Relaxed structures from a DFT study of these cases:
- an O vacancy near the interface of amorphous Al2O3 on amorphous In3GaZn2O8
- an O vacancy with added H near the interface of amorphous Al2O3 on amorphous In3GaZn2O8

They can include metastable forms and reference structures, such as a clean host or a free molecule. Learned potentials proposed many of the starting structures, and made any amorphous part.

A periodic cell (Al52Ga10HIn30O157Zn20, charge +1), relaxed in r2SCAN:
270
Lattice="11 0 0 0 11 0 0 0 26.1985" pbc="T T T"
O 7.528 9.468 0.241
O 0.324 10.059 0.206
In 8.207 3.539 0.436
In 2.553 3.741 0.648
O 5.497 7.138 0.56
Zn 6.952 0.247 0.807
Zn 3.603 0.341 0.788
O 9.209 5.202 1
Ga 5.712 5.271 1.041
O 5.98 3.207 1.139
In 3.437 7.448 1.113
In 9.384 9.095 1.087
O 1.29 7.732 1.159
O 3.841 5.212 1.422
In 0.087 6.013 1.442
Zn 0.039 2.418 1.634
O 9.17 2.245 1.712
O 3.266 9.667 1.734
O 3.289 2.039 1.912
Zn 1.329 9.716 1.965
O 1.023 3.987 2.263
O 5.852 0.124 2.412
O 9.45 7.489 2.417
O 0.859 0.792 2.562
O 8.852 10.52 2.567
O 6.519 5.655 2.735
Zn 8.454 5.735 2.728
In 5.338 2.127 2.79
O 3.922 7.259 3.166
Zn 4.126 5.188 3.429
Ga 10.321 0.088 3.517
Ga 2.338 1.538 3.478
Zn 8.869 2.727 3.548
O 0.57 6.509 3.626
O 0.245 9.44 3.641
In 4.27 9.447 3.579
O 7.16 1.966 3.944
O 9.438 4.508 4.014
Ga 10.195 7.735 4.135
O 4.719 3.525 4.197
O 6.152 8.921 4.185
In 7.259 10.702 4.152
O 3.546 0.365 4.274
In 0.647 4.432 4.325
Zn 2.309 7.119 4.315
O 10.041 1.501 4.611
In 6.42 6.892 4.584
O 2.657 5.284 4.828
O 1.767 2.578 4.889
O 8.542 7.133 5.02
O 2.948 8.713 5.238
Zn 1.182 9.492 5.389
In 6.31 2.876 5.636
O 8.84 10.163 5.578
O 6.85 4.996 5.68
O 10.848 8.1 5.913
O 6.336 0.486 5.988
Zn 4.305 0.497 6.052
In 8.958 4.994 6.069
In 3.135 3.9 6.213
O 0.109 4.845 6.314
O 5.162 6.938 6.281
In 9.161 1.042 6.485
Zn 1.178 1.592 6.532
O 4.504 2.375 6.61
O 8.132 2.952 6.752
In 8.878 8.414 6.867
O 1.188 10.66 6.875
Zn 0.387 6.569 7.079
In 3.887 8.253 7.148
Zn 5.869 5.481 7.324
O 10.615 1.983 7.53
O 4.295 10.3 7.621
O 2.118 2.847 7.748
O 9.363 6.428 7.664
O 1.786 7.757 7.89
O 7.168 8.742 8.019
In 6.43 10.758 8.009
O 4.172 4.721 8.075
Ga 0.933 9.471 8.227
O 8.359 0.552 8.396
In 3.999 2.541 8.701
O 10.177 9.152 8.801
O 5.952 1.717 8.911
In 7.789 2.777 8.861
O 6.832 4.821 8.92
In 0.375 3.031 9.105
Zn 8.634 5.605 9.261
O 4.373 8.03 9.266
O 9.446 3.862 9.734
Zn 2.275 7.496 9.839
O 1.804 9.657 9.855
In 3.938 10.115 9.87
O 3.24 1.087 10.003
In 6.564 8.176 9.955
In 4.817 5.208 10.05
In 9.269 0.079 10.186
O 6.059 10.226 10.213
O 10.841 1.368 10.415
O 1.797 3.746 10.426
O 8.507 7.2 10.43
Ga 10.161 8.051 10.351
Zn 1.479 0.442 10.673
O 4.622 3.252 10.716
O 0.531 6.908 10.662
Zn 5.96 1.639 10.912
O 7.96 1.684 10.893
O 3.198 6.298 11.073
O 6.024 6.471 11.173
O 9.871 9.519 11.53
Ga 2.991 2.749 11.561
In 9.263 2.951 11.871
In 1.416 5.307 11.892
O 3.727 9.521 12.007
Zn 7.891 6.368 12.153
O 2.105 1.288 12.329
In 4.49 7.466 12.296
O 10.809 4.057 12.532
O 6.26 8.578 12.638
O 5.303 1.231 12.671
O 8.004 4.538 12.692
Zn 5.52 10.347 12.727
O 2.889 4.069 12.855
O 10.025 1.406 13.316
Ga 9.942 8.95 13.3
O 8.716 7.558 13.502
Ga 0.848 1.435 13.616
In 2.456 9.454 13.641
O 0.626 8.353 13.772
O 3.4 7.524 14.004
O 0.956 5.637 14.128
Ga 5.888 2.014 14.194
O 5.642 3.868 14.256
Al 7.432 4.19 14.308
Al 10.98 4.211 14.263
Zn 3.809 4.455 14.388
O 7.694 2.412 14.499
In 7.152 8.538 14.537
O 6.345 10.474 14.646
O 1.304 10.928 14.574
O 0.96 2.85 14.776
O 9.405 9.914 14.815
Al 0.758 7.086 15.011
In 9.163 1.072 15.217
O 9.56 4.415 15.346
O 7.315 5.658 15.396
O 3.072 9.383 15.73
Al 3.657 7.637 15.833
O 5.254 1.579 15.931
O 4.066 5.773 15.903
O 10.209 7.243 15.918
O 5.629 7.689 15.894
Al 8.96 5.974 16.077
Al 6.146 0.075 16.267
O 3.04 3.526 16.288
O 1.946 6.914 16.282
Al 9.761 8.963 16.305
Al 1.819 10.519 16.258
Al 5.788 5.848 16.405
Al 1.259 2.629 16.537
O 8.075 8.454 16.607
O 10.418 2.029 16.73
Al 2.407 5.198 16.689
O 7.833 0.372 16.782
O 2.104 1.128 16.869
O 0.28 9.726 16.946
Al 4.567 2.88 16.958
O 0.709 4.33 17.051
Al 9.756 3.614 17.259
O 5.745 4.203 17.258
Al 6.501 8.333 17.42
O 5.468 9.875 17.372
O 8.859 5.202 17.696
O 8.04 2.882 17.792
O 3.887 7.757 17.882
O 6.568 6.506 17.965
O 2.577 10.266 18.244
Al 7.923 1.228 18.319
Al 7.216 4.376 18.304
Al 4.069 9.419 18.332
O 4.228 2.041 18.455
O 2.596 5.309 18.454
Al 2.565 1.144 18.696
Al 0.817 9.65 18.681
O 1.451 2.573 18.776
Al 2.68 6.985 18.913
Al 1.121 4.376 19.024
O 10.229 3.512 19.105
O 6.47 0.624 19.152
O 1.333 8.044 19.195
O 6.859 8.656 19.185
O 10.123 9.1 19.29
O 9.304 0.901 19.372
O 0.087 5.805 19.41
Al 10.875 1.866 19.484
O 0.749 0.222 19.564
Al 7.279 6.977 19.556
Al 9.507 5.047 19.824
H 5.211 6.153 19.928
Al 10.675 7.47 19.909
Al 5.071 1.543 19.965
O 8.904 6.775 20.037
O 4.515 9.377 20.141
Al 6.371 10.065 20.237
Al 9.448 10.378 20.276
O 3.336 0.924 20.395
O 3.453 6.793 20.526
O 5.847 6.394 20.635
O 1.811 4.335 20.879
O 5.937 2.751 21.003
O 7.93 10.223 21.083
O 0.399 1.941 21.245
Al 6.1 4.502 21.316
Al 4.729 7.889 21.324
O 5.531 0.325 21.37
Al 0.901 0.232 21.471
O 2.034 9.867 21.54
Al 3.745 10.544 21.483
O 9.81 4.656 21.55
Al 2.906 5.512 21.622
O 0.096 7.47 21.628
O 10.367 10.434 21.757
O 6.193 8.645 21.961
Al 1.321 3.129 22.07
O 4.356 4.569 22.127
Al 6.51 1.598 22.362
Al 1.635 8.211 22.402
Al 0.064 5.784 22.488
O 3.557 8.331 22.6
O 8.15 2.306 22.715
Al 7.494 9.559 22.66
O 7.142 4.907 22.757
O 1.853 6.338 22.765
Al 8.808 4.16 22.939
O 2.718 2.459 22.994
O 0.581 4.087 23.313
O 3.931 10.957 23.293
O 0.979 0.465 23.43
O 6.91 0.05 23.529
Al 4.117 3.417 23.496
O 8.925 8.919 23.486
Al 10.385 10.027 23.453
O 5.558 2.409 23.674
O 9.72 5.9 23.695
Al 2.608 0.907 23.887
O 0.693 8.841 23.866
O 4.934 6.42 23.962
Al 6.486 5.769 24.206
Al 4.075 7.881 24.219
Al 8.619 1.64 24.306
Al 9.177 7.384 24.411
Al 5.338 10.787 24.371
O 9.804 0.353 24.59
O 9.325 3.405 24.595
O 7.477 7.119 24.823
O 5.307 9.08 24.82
Al 0.06 3.86 24.968
O 3.971 3.401 25.279
O 2.746 8.002 25.341
Al 0.511 0.605 25.382
O 6.536 4.6 25.531
O 2.327 0.624 25.563
O 7.445 1.804 25.639
Al 5.662 2.599 25.572
Al 0.96 8.4 25.629
O 5.161 0.776 25.831
O 10.207 7.758 25.783
Al 6.492 8.217 25.83
O 0.43 2.338 25.858
O 0.999 4.967 25.962

A periodic cell (Al52Ga10HIn30O157Zn20, charge +3), relaxed in HSE06:
270
Lattice="11 0 0 0 11 0 0 0 26.1985" pbc="T T T"
O 0.313 10.055 0.245
O 7.535 9.488 0.316
O 5.395 7.128 0.355
In 8.216 3.531 0.481
In 2.547 3.747 0.731
Zn 3.615 0.346 0.777
Zn 6.955 0.268 0.843
O 9.191 5.197 1.03
Ga 5.695 5.304 1.055
In 3.408 7.458 1.145
In 9.386 9.096 1.144
O 6.027 3.233 1.171
O 1.284 7.707 1.157
O 3.841 5.223 1.454
In 0.073 5.999 1.466
O 9.174 2.239 1.738
Zn 0.045 2.385 1.673
O 3.266 9.676 1.754
O 3.302 2.035 1.926
Zn 1.33 9.732 1.988
O 1.007 3.977 2.297
O 5.859 0.155 2.436
O 9.471 7.473 2.429
O 0.869 0.778 2.616
O 8.857 10.511 2.616
O 6.498 5.769 2.714
In 5.356 2.142 2.809
Zn 8.441 5.74 2.759
O 3.935 7.276 3.163
Ga 2.364 1.527 3.491
Zn 4.137 5.195 3.462
Ga 10.319 0.073 3.573
Zn 8.886 2.71 3.58
O 0.587 6.498 3.633
In 4.267 9.469 3.587
O 0.243 9.427 3.652
O 7.158 1.974 3.98
O 9.425 4.509 4.041
Ga 10.211 7.72 4.14
O 4.735 3.522 4.213
O 6.136 8.962 4.215
In 7.263 10.717 4.179
O 3.591 0.389 4.306
Zn 2.335 7.103 4.329
In 0.645 4.444 4.351
In 6.431 6.942 4.622
O 10.023 1.482 4.657
O 1.776 2.587 4.87
O 2.673 5.272 4.869
O 8.539 7.148 5.02
O 2.967 8.723 5.219
Zn 1.188 9.464 5.395
O 8.835 10.175 5.603
In 6.328 2.911 5.65
O 6.847 5.02 5.695
O 10.842 8.089 5.911
Zn 4.367 0.545 6.077
O 6.417 0.533 6.064
In 8.952 5.008 6.082
In 3.133 3.841 6.204
O 0.09 4.858 6.325
O 5.183 6.976 6.312
In 9.06 1.045 6.516
Zn 1.145 1.554 6.457
O 4.56 2.408 6.672
O 8.1 2.981 6.828
In 8.891 8.427 6.853
O 1.245 10.647 6.858
Zn 0.387 6.58 7.097
In 3.896 8.313 7.115
Zn 5.828 5.466 7.323
O 10.588 1.937 7.451
O 2.116 2.773 7.706
O 9.331 6.439 7.671
O 4.345 10.35 7.662
O 1.818 7.799 7.833
O 7.182 8.813 7.981
O 4.157 4.695 8.129
In 6.443 10.823 8.081
Ga 0.928 9.482 8.206
O 8.342 0.613 8.522
In 3.945 2.556 8.757
O 10.175 9.162 8.753
In 7.748 2.784 8.927
In 0.322 2.905 9.029
O 6.807 4.839 8.962
O 5.899 1.75 9.08
O 4.373 8.077 9.216
Zn 8.643 5.588 9.267
O 9.464 3.841 9.742
Zn 2.371 7.604 9.778
In 6.548 8.118 9.804
O 1.834 9.673 9.818
In 3.959 10.165 9.869
O 3.224 1.117 10.104
In 4.851 5.198 10.056
O 1.812 3.595 10.282
Ga 10.119 8.067 10.262
O 6.096 10.125 10.304
In 9.179 0.139 10.364
O 10.833 1.302 10.382
O 0.541 6.949 10.413
O 8.486 7.191 10.439
Zn 1.451 0.383 10.71
O 4.512 3.334 10.889
O 7.949 1.782 11.027
O 3.223 6.3 11.031
Zn 5.93 1.898 11.104
O 5.98 6.557 11.141
In 1.406 5.3 11.367
Ga 2.877 2.663 11.602
O 9.82 9.416 11.584
In 9.285 3.134 11.923
O 3.753 9.467 11.95
Zn 7.777 6.456 12.181
In 4.525 7.501 12.311
O 1.991 1.226 12.404
O 10.864 4.389 12.387
Zn 5.753 10.334 12.401
O 7.777 4.53 12.485
O 5.183 1.133 12.699
O 6.331 8.533 12.803
O 2.389 3.999 12.914
O 9.996 1.496 13.276
Ga 10.022 8.709 13.312
O 0.735 8.108 13.648
In 2.516 9.435 13.606
Ga 0.766 1.299 13.742
O 8.753 7.321 13.727
Al 6.997 4.116 13.995
Al 0.633 4.216 13.963
O 3.438 7.537 14
O 5.322 3.607 14.143
Ga 5.883 1.645 14.327
Zn 3.631 4.443 14.305
O 6.897 10.882 14.347
O 7.572 2.524 14.438
In 7.19 8.828 14.632
O 1.262 10.768 14.59
O 9.505 9.796 14.741
O 10.021 4.671 14.79
O 1.548 5.444 14.825
In 8.753 0.87 14.854
O 0.933 2.731 14.913
O 7.187 5.583 15.01
Al 0.941 7.074 15.092
Al 8.983 6.079 15.236
O 3.24 9.476 15.645
O 4.083 5.837 15.849
O 10.311 7.246 15.818
Al 3.763 7.722 15.818
O 5.721 7.72 15.819
O 5.36 1.512 16.163
Al 5.811 5.866 16.182
O 3.131 3.595 16.334
Al 9.863 8.914 16.287
Al 1.915 10.469 16.26
Al 10.106 3.962 16.409
O 2.064 7.207 16.421
Al 1.589 2.718 16.608
Al 2.406 5.372 16.566
O 8.138 8.562 16.599
O 9.845 2.253 16.654
O 7.938 0.484 16.864
O 2.097 1.098 16.872
O 8.842 5.051 16.929
Al 4.666 2.947 16.979
O 0.354 9.698 16.975
O 5.902 4.215 17.053
O 0.735 4.299 17.063
Al 6.232 0.381 17.247
O 5.566 9.774 17.323
Al 6.58 8.266 17.404
O 6.609 6.408 17.788
Al 8.776 1.614 17.872
Al 7.441 4.648 17.884
O 4.11 7.719 17.944
O 2.693 10.237 18.162
O 2.497 5.383 18.415
Al 4.192 9.395 18.369
O 4.243 2.143 18.496
O 7.701 2.914 18.479
Al 2.632 1.111 18.718
O 1.542 2.591 18.712
Al 0.978 9.635 18.669
O 6.231 0.483 19.039
Al 1.06 4.406 18.979
Al 2.953 6.953 19.009
O 1.584 8.047 19.239
O 6.879 8.44 19.226
O 9.534 0.89 19.27
O 10.366 3.47 19.267
O 10.273 9.017 19.341
H 7.328 2.767 19.361
O 10.84 5.894 19.355
O 0.928 0.217 19.549
Al 0.064 1.869 19.549
O 7.963 5.308 19.544
Al 6.874 6.718 19.544
Al 0.052 7.519 19.92
Al 5.073 1.536 19.991
Al 9.588 4.83 19.975
O 4.554 9.46 20.113
Al 9.495 10.36 20.2
Al 6.329 9.957 20.26
O 3.381 0.896 20.419
O 3.525 6.733 20.69
O 6.022 2.913 20.932
O 1.713 4.382 20.909
O 5.923 6.186 20.899
O 7.96 10.216 20.964
O 0.497 1.896 21.281
O 5.646 0.436 21.385
Al 0.951 0.182 21.472
O 2.043 9.815 21.543
Al 3.783 10.427 21.466
Al 5.893 4.56 21.638
O 0.14 7.41 21.641
O 9.774 4.732 21.682
Al 2.839 5.494 21.701
O 10.379 10.441 21.706
Al 4.929 7.497 21.795
O 6.214 8.744 21.931
Al 1.319 3.129 22.12
Al 6.553 1.679 22.347
O 4.211 4.509 22.341
Al 1.701 8.202 22.475
Al 0.078 5.79 22.614
Al 7.557 9.639 22.602
O 8.178 2.364 22.738
O 3.575 8.399 22.656
O 7.123 4.869 22.917
O 1.854 6.345 22.876
O 2.651 2.381 23.062
Al 8.795 4.188 23.075
O 3.981 10.956 23.259
O 0.961 0.362 23.423
O 0.578 4.083 23.364
O 8.952 8.948 23.444
Al 10.431 10.056 23.427
O 7.015 0.118 23.532
Al 4.027 3.293 23.619
O 5.109 6.704 23.568
O 5.546 2.402 23.674
O 9.716 5.938 23.776
Al 2.589 0.782 23.871
O 0.682 8.807 23.883
Al 8.589 1.604 24.313
Al 6.49 5.862 24.262
Al 4.108 8.017 24.285
Al 5.402 10.884 24.336
Al 9.184 7.451 24.437
O 9.816 0.359 24.588
O 9.338 3.398 24.663
O 5.354 9.183 24.836
O 7.49 7.186 24.865
Al 0.077 3.812 25.029
Al 0.505 0.574 25.419
O 3.959 3.365 25.364
O 2.76 8.015 25.365
O 2.322 0.532 25.545
O 6.427 4.671 25.55
Al 5.673 2.625 25.62
O 7.439 1.843 25.65
Al 0.947 8.405 25.658
O 5.178 0.808 25.833
O 10.19 7.805 25.815
O 0.461 2.296 25.895
Al 6.501 8.288 25.853
O 1.001 4.932 26.008

A periodic cell (Al52Ga10In30O158Zn20), relaxed in r2SCAN:
270
Lattice="11 0 0 0 11 0 0 0 26.1985" pbc="T T T"
O 0.34 10.104 0.215
O 7.62 9.646 0.323
In 8.153 3.609 0.411
O 5.43 7.247 0.413
Zn 3.639 0.331 0.745
In 2.519 3.735 0.75
O 5.982 3.256 1.147
O 9.229 5.166 1.07
Ga 5.676 5.365 1.067
In 9.44 9.099 1.143
Zn 7.548 0.505 1.175
In 3.407 7.497 1.151
O 1.284 7.763 1.168
O 3.814 5.269 1.445
In 0.085 6.025 1.464
O 9.012 2.141 1.645
Zn 10.94 2.29 1.695
O 3.263 9.705 1.752
O 3.282 2.018 1.91
Zn 1.32 9.806 1.999
O 0.941 3.885 2.286
O 5.983 0.192 2.373
O 9.45 7.472 2.428
O 8.877 10.562 2.59
O 0.824 0.743 2.665
O 6.495 5.765 2.719
In 5.329 2.131 2.795
Zn 8.43 5.741 2.759
O 3.941 7.284 3.179
Ga 2.344 1.512 3.479
Zn 8.864 2.74 3.518
Zn 4.143 5.222 3.46
O 0.583 6.469 3.613
O 0.229 9.384 3.647
In 4.261 9.464 3.598
Ga 10.253 10.998 3.766
O 7.156 2.016 3.971
O 9.411 4.515 4.025
Ga 10.211 7.691 4.141
O 4.723 3.548 4.202
O 6.142 8.964 4.225
In 7.224 10.74 4.178
O 3.664 0.43 4.263
In 0.632 4.394 4.345
Zn 2.318 7.105 4.337
O 10.03 1.586 4.626
In 6.415 6.935 4.622
O 2.645 5.271 4.833
O 1.798 2.567 4.881
O 8.543 7.156 5.027
O 2.96 8.729 5.208
Zn 1.182 9.446 5.392
O 8.983 10.222 5.435
In 6.321 2.944 5.648
O 6.842 5.042 5.693
O 10.869 8.055 5.911
Zn 4.371 0.536 6.074
O 6.463 0.529 6.066
In 8.953 5.011 6.092
In 3.154 3.869 6.2
O 0.098 4.818 6.34
O 5.133 6.95 6.296
In 9.038 1.095 6.481
Zn 1.187 1.525 6.455
O 4.561 2.39 6.663
O 8.12 3.023 6.824
In 8.919 8.443 6.846
O 1.317 10.621 6.853
Zn 0.406 6.543 7.126
In 3.883 8.313 7.131
Zn 5.832 5.495 7.339
O 10.632 1.805 7.484
O 2.11 2.783 7.692
O 9.364 6.446 7.676
O 4.325 10.359 7.657
O 1.814 7.779 7.846
O 7.183 8.801 7.949
O 4.149 4.693 8.109
In 6.424 10.811 8.106
Ga 0.935 9.476 8.212
O 8.331 0.626 8.465
O 10.165 9.159 8.743
In 3.929 2.545 8.761
In 7.729 2.776 8.93
O 6.813 4.832 8.947
In 0.33 2.931 8.995
O 5.873 1.729 9.079
Zn 8.648 5.583 9.249
O 4.368 8.063 9.242
O 9.477 3.852 9.719
Zn 2.374 7.561 9.786
In 6.572 8.107 9.832
O 1.799 9.664 9.849
In 3.932 10.159 9.899
O 3.163 1.112 10.108
In 4.851 5.184 10.053
In 9.158 0.069 10.318
O 1.817 3.566 10.303
Ga 10.148 8.026 10.253
O 6.087 10.131 10.307
O 10.76 1.375 10.437
O 0.56 6.884 10.395
O 8.509 7.151 10.449
Zn 1.363 0.385 10.707
O 4.528 3.303 10.886
O 7.924 1.753 11.013
Zn 5.944 1.895 11.118
O 3.231 6.279 11.052
O 6.012 6.49 11.175
In 1.425 5.258 11.436
Ga 2.897 2.599 11.61
O 9.896 9.335 11.602
In 9.358 3.066 11.835
O 3.762 9.447 11.976
Zn 7.808 6.326 12.149
In 4.537 7.459 12.325
O 1.996 1.144 12.413
Zn 5.719 10.317 12.412
O 7.805 4.421 12.495
O 10.838 4.397 12.463
O 5.134 1.123 12.698
O 6.359 8.517 12.738
O 2.425 3.931 12.915
O 10.025 1.448 13.232
Ga 10.021 8.538 13.277
In 2.485 9.409 13.613
O 8.739 7.167 13.738
O 0.745 8.024 13.678
Ga 0.787 1.265 13.761
Al 7.014 4.035 14.004
O 3.432 7.516 14.012
O 5.314 3.568 14.148
Al 0.541 4.167 14.057
Ga 5.792 1.645 14.342
Zn 3.601 4.383 14.339
O 6.748 10.772 14.385
O 7.542 2.418 14.462
In 8.671 0.672 14.572
In 7.172 8.684 14.596
O 1.226 10.732 14.631
O 9.453 9.651 14.667
O 1.521 5.389 14.836
O 0.981 2.682 14.915
O 9.973 4.554 14.94
O 7.161 5.481 15.059
Al 0.928 7.015 15.137
Al 8.944 5.996 15.326
O 3.208 9.436 15.684
O 4.036 5.773 15.845
O 10.293 7.185 15.849
O 5.682 7.633 15.803
Al 3.739 7.676 15.823
O 5.357 1.465 16.191
Al 5.76 5.774 16.214
Al 9.821 8.869 16.276
Al 1.902 10.461 16.295
O 3.067 3.512 16.428
O 2.059 7.149 16.457
O 8.165 0.286 16.638
Al 10.083 3.967 16.63
Al 2.392 5.295 16.615
O 8.102 8.443 16.58
Al 1.443 2.637 16.692
O 2.131 1.07 16.94
O 10.258 2.211 16.857
O 8.778 5.054 17.04
O 0.32 9.661 16.96
Al 6.406 0.283 17.053
Al 4.588 2.843 17.075
O 5.76 4.18 17.119
O 0.752 4.355 17.122
O 5.575 9.752 17.229
Al 6.523 8.205 17.387
Al 8.947 1.411 17.699
O 7.692 2.666 17.729
O 6.527 6.366 17.821
Al 7.342 4.534 17.975
O 4.122 7.745 17.96
O 2.668 10.206 18.228
Al 4.215 9.443 18.325
O 2.547 5.368 18.473
O 4.302 2.002 18.665
Al 0.943 9.601 18.66
O 6.524 0.411 18.828
O 1.534 2.602 18.77
Al 2.614 1.087 18.876
Al 1.079 4.422 19.032
Al 2.956 6.969 19.011
O 7.129 2.982 19.075
O 10.3 3.503 19.235
O 1.542 7.998 19.193
O 6.835 8.468 19.198
O 9.446 0.905 19.271
O 10.242 8.991 19.333
O 0.791 0.22 19.434
O 10.848 5.879 19.382
Al 10.978 1.898 19.527
Al 6.876 6.755 19.542
O 7.972 5.383 19.577
Al 5.789 1.828 19.724
Al 0.026 7.508 19.929
Al 9.56 4.846 20.004
O 4.576 9.632 20.073
Al 6.375 10.082 20.191
Al 9.534 10.38 20.191
O 2.857 0.764 20.724
O 3.516 6.801 20.716
O 1.707 4.41 20.937
O 5.942 6.316 20.949
O 8.006 10.152 20.939
O 5.869 0.694 21.147
O 6.002 3.14 21.084
Al 1.102 0.236 21.328
O 0.418 1.941 21.254
O 1.882 9.607 21.426
Al 3.594 10.28 21.465
Al 5.896 4.734 21.739
O 9.759 4.742 21.71
Al 2.827 5.54 21.713
O 0.071 7.375 21.654
O 10.446 10.532 21.654
Al 4.943 7.581 21.829
O 6.16 8.878 21.976
Al 1.297 3.121 22.12
Al 6.529 1.854 22.327
O 4.204 4.652 22.422
Al 1.622 8.169 22.473
Al 0.049 5.783 22.631
Al 7.576 9.7 22.586
O 3.567 8.5 22.652
O 8.169 2.462 22.762
O 1.834 6.371 22.898
O 7.136 5.006 23.003
O 2.659 2.47 23.096
Al 8.775 4.239 23.115
O 4.051 10.997 23.154
Al 10.498 10.141 23.349
O 1.056 0.365 23.353
O 0.563 4.091 23.379
O 8.992 9.03 23.42
O 7.045 0.204 23.501
Al 4.024 3.394 23.65
O 5.124 6.816 23.603
O 5.536 2.485 23.704
Al 2.666 0.835 23.818
O 9.702 5.991 23.8
O 0.666 8.83 23.88
Al 8.537 1.585 24.283
Al 6.52 6.017 24.334
Al 4.121 8.134 24.294
Al 5.433 10.947 24.31
Al 9.211 7.542 24.422
O 9.869 0.434 24.527
O 9.332 3.451 24.699
O 7.516 7.351 24.903
O 5.367 9.271 24.866
Al 0.07 3.835 25.053
Al 0.548 0.616 25.375
O 3.966 3.46 25.393
O 2.765 8.079 25.359
O 2.352 0.568 25.495
O 7.41 1.867 25.63
Al 5.617 2.568 25.647
O 6.494 4.838 25.621
O 5.06 0.863 25.749
Al 0.96 8.452 25.655
O 10.223 7.81 25.82
O 0.467 2.318 25.928
Al 6.531 8.449 25.929
O 1.006 4.975 26.008
